Relaxed surfaces of La2RhAu (P21/m)

Miller indices refer to the conventional cell with roughly a = 6.1 Å, b = 4.5 Å, c = 8.2 Å, beta = 110.7°. A slab's termination, or an adsorbate's site, needn't be the most stable one. Unless it was free, the lattice is the bulk crystal's, which may come from another functional.

A (100) slab with H added as an adsorbate (8 Au, 1 H, 16 La and 8 Rh atoms), relaxed in r2SCAN with the first 16 atoms held:
33
Lattice="-8.5049 0 0 -4.2524 -8.2191 0 0 0 24.8788" pbc="T T F"
La -7.442 -5.357 6.626
La -3.189 -5.357 6.626
La -7.442 -0.909 6.621
La -3.189 -0.909 6.621
Rh -9.568 -7.247 7.169
Rh -5.316 -7.247 7.169
Au -9.568 -3.127 7.242
Au -5.316 -3.127 7.242
Au -11.694 -7.217 9.239
Au -7.442 -7.217 9.239
Rh -7.442 -3.071 9.376
Rh -3.189 -3.071 9.376
La -5.316 -1.195 9.839
La -1.063 -1.195 9.839
La -9.568 -5.018 9.859
La -5.316 -5.018 9.859
La -11.674 -7.043 12.543
La -7.436 -7.03 12.522
La -7.424 -3.196 12.523
La -3.186 -3.204 12.507
Rh -9.52 -5.15 12.989
Rh -5.27 -5.163 12.993
Au -5.284 -1.006 13.172
Au -1.106 -1.007 13.185
Au -7.346 -5.12 15.13
Au -3.092 -5.086 15.125
Rh -7.516 -0.975 15.241
Rh -3.354 -0.987 15.397
La -9.454 -2.892 15.749
La -9.497 -7.311 15.783
La -5.197 -7.302 15.766
La -5.246 -2.882 15.769
H -2.552 -0.99 16.869

A (100) slab with CO added as an adsorbate (8 Au, 1 C, 16 La, 1 O and 8 Rh atoms), relaxed in r2SCAN with the first 16 atoms held:
34
Lattice="-8.5049 0 0 -4.2524 -8.2191 0 0 0 24.8788" pbc="T T F"
La -7.442 -5.357 6.626
La -3.189 -5.357 6.626
La -7.442 -0.909 6.621
La -3.189 -0.909 6.621
Rh -9.568 -7.247 7.169
Rh -5.316 -7.247 7.169
Au -9.568 -3.127 7.242
Au -5.316 -3.127 7.242
Au -11.694 -7.217 9.239
Au -7.442 -7.217 9.239
Rh -7.442 -3.071 9.376
Rh -3.189 -3.071 9.376
La -5.316 -1.195 9.839
La -1.063 -1.195 9.839
La -9.568 -5.018 9.859
La -5.316 -5.018 9.859
La -11.693 -7.049 12.53
La -7.439 -7.037 12.529
La -7.438 -3.195 12.517
La -3.188 -3.206 12.511
Rh -9.564 -5.157 13.011
Rh -5.312 -5.157 13.007
Au -1.106 -1.008 13.246
Au -5.265 -1.006 13.253
Au -7.432 -5.179 15.138
Au -3.186 -5.035 15.136
Rh -7.438 -0.978 15.311
Rh -3.189 -0.989 15.462
La -9.665 -7.263 15.794
La -5.203 -7.267 15.795
La -9.46 -2.937 15.771
La -5.413 -2.934 15.78
C -3.172 -0.984 17.288
O -3.173 -0.967 18.466

A (100) slab with CO added as an adsorbate (8 Au, 1 C, 16 La, 1 O and 8 Rh atoms), relaxed in r2SCAN with the first 16 atoms held:
34
Lattice="-8.5049 0 0 -4.2524 -8.2191 0 0 0 24.8788" pbc="T T F"
La -7.442 -5.357 6.626
La -3.189 -5.357 6.626
La -7.442 -0.909 6.621
La -3.189 -0.909 6.621
Rh -9.568 -7.247 7.169
Rh -5.316 -7.247 7.169
Au -9.568 -3.127 7.242
Au -5.316 -3.127 7.242
Au -11.694 -7.217 9.239
Au -7.442 -7.217 9.239
Rh -7.442 -3.071 9.376
Rh -3.189 -3.071 9.376
La -5.316 -1.195 9.839
La -1.063 -1.195 9.839
La -9.568 -5.018 9.859
La -5.316 -5.018 9.859
La -11.756 -6.997 12.541
La -7.442 -6.998 12.517
La -3.192 -3.225 12.528
La -7.443 -3.254 12.555
Rh -5.32 -5.151 13.02
Rh -9.588 -5.15 13.056
Au -5.44 -0.979 13.072
Au -1.038 -1.025 13.108
Rh -3.287 -0.884 14.745
Rh -7.449 -1.032 15.126
Au -7.339 -5.244 15.211
Au -3.233 -5.183 15.171
La -9.646 -7.342 15.781
La -9.452 -3.016 15.857
La -5.227 -2.934 15.903
La -5.314 -7.564 15.972
C -3.141 -1.464 16.602
O -2.053 -1.29 17.306

A (100) slab (8 Au, 16 La and 8 Rh atoms), relaxed in r2SCAN with the first 16 atoms held:
32
Lattice="-8.5049 0 0 -4.2524 -8.2191 0 0 0 24.8788" pbc="T T F"
La -7.442 -5.357 6.626
La -3.189 -5.357 6.626
La -7.442 -0.909 6.621
La -3.189 -0.909 6.621
Rh -9.568 -7.247 7.169
Rh -5.316 -7.247 7.169
Au -9.568 -3.127 7.242
Au -5.316 -3.127 7.242
Au -11.694 -7.217 9.239
Au -7.442 -7.217 9.239
Rh -7.442 -3.071 9.376
Rh -3.189 -3.071 9.376
La -5.316 -1.195 9.839
La -1.063 -1.195 9.839
La -9.568 -5.018 9.859
La -5.316 -5.018 9.859
La -11.692 -7.027 12.544
La -7.441 -7.023 12.533
La -7.443 -3.206 12.514
La -3.188 -3.209 12.52
Rh -9.552 -5.153 12.985
Rh -5.299 -5.158 12.991
Au -5.325 -1.008 13.138
Au -1.08 -1.005 13.138
Au -7.402 -5.098 15.124
Au -3.145 -5.101 15.132
Rh -7.484 -1.004 15.196
Rh -3.232 -0.96 15.212
La -9.515 -7.318 15.747
La -5.283 -7.314 15.74
La -9.517 -2.874 15.742
La -5.28 -2.878 15.734
